Relaxed structures from a DFT study of gaseous S(OH)(OEt); name: ethoxo(hydroxo)sulfur

They can include metastable forms and fragments. An ion may have rearranged or come apart. Learned potentials proposed many of the starting structures.

The neutral form of S(OH)(OEt) (2 C, 6 H, 2 O and 1 S atoms, singlet), relaxed in ωB97X-D3(BJ):
11
pbc="F F F"
S 1.207 1.232 1.475
O 1.293 2.484 0.414
H 0.662 3.16 0.688
C -1.005 -1.293 -0.507
C 0.237 -0.481 -0.212
O -0.046 0.361 0.925
H -0.826 -1.946 -1.365
H -1.847 -0.638 -0.739
H -1.273 -1.913 0.351
H 0.508 0.155 -1.06
H 1.091 -1.12 0.03

The cation of S(OH)(OEt) (2 C, 6 H, 2 O and 1 S atoms, charge +1, doublet), relaxed in ωB97X-D3(BJ):
11
pbc="F F F"
S -0.025 0.959 1.809
O 1.327 0.146 1.787
H 1.619 -0.133 2.676
C -0.784 -0.79 -0.814
C 0.077 0.443 -0.85
O -0.232 1.327 0.352
H -0.59 -1.352 -1.731
H -1.844 -0.534 -0.79
H -0.537 -1.439 0.029
H -0.157 1.123 -1.665
H 1.147 0.249 -0.804

The anion of S(OH)(OEt) (2 C, 6 H, 2 O and 1 S atoms, charge -1, doublet), relaxed in ωB97X-D3(BJ):
11
pbc="F F F"
S -0.584 -0.155 2.917
O -0.373 1.254 2.255
H 0.304 1.309 0.732
C -0.613 -0.617 -0.9
C 0.769 -0.047 -0.592
O 0.72 1.295 -0.176
H -0.536 -1.651 -1.262
H -1.11 -0.012 -1.665
H -1.218 -0.615 0.009
H 1.397 -0.087 -1.493
H 1.246 -0.675 0.175
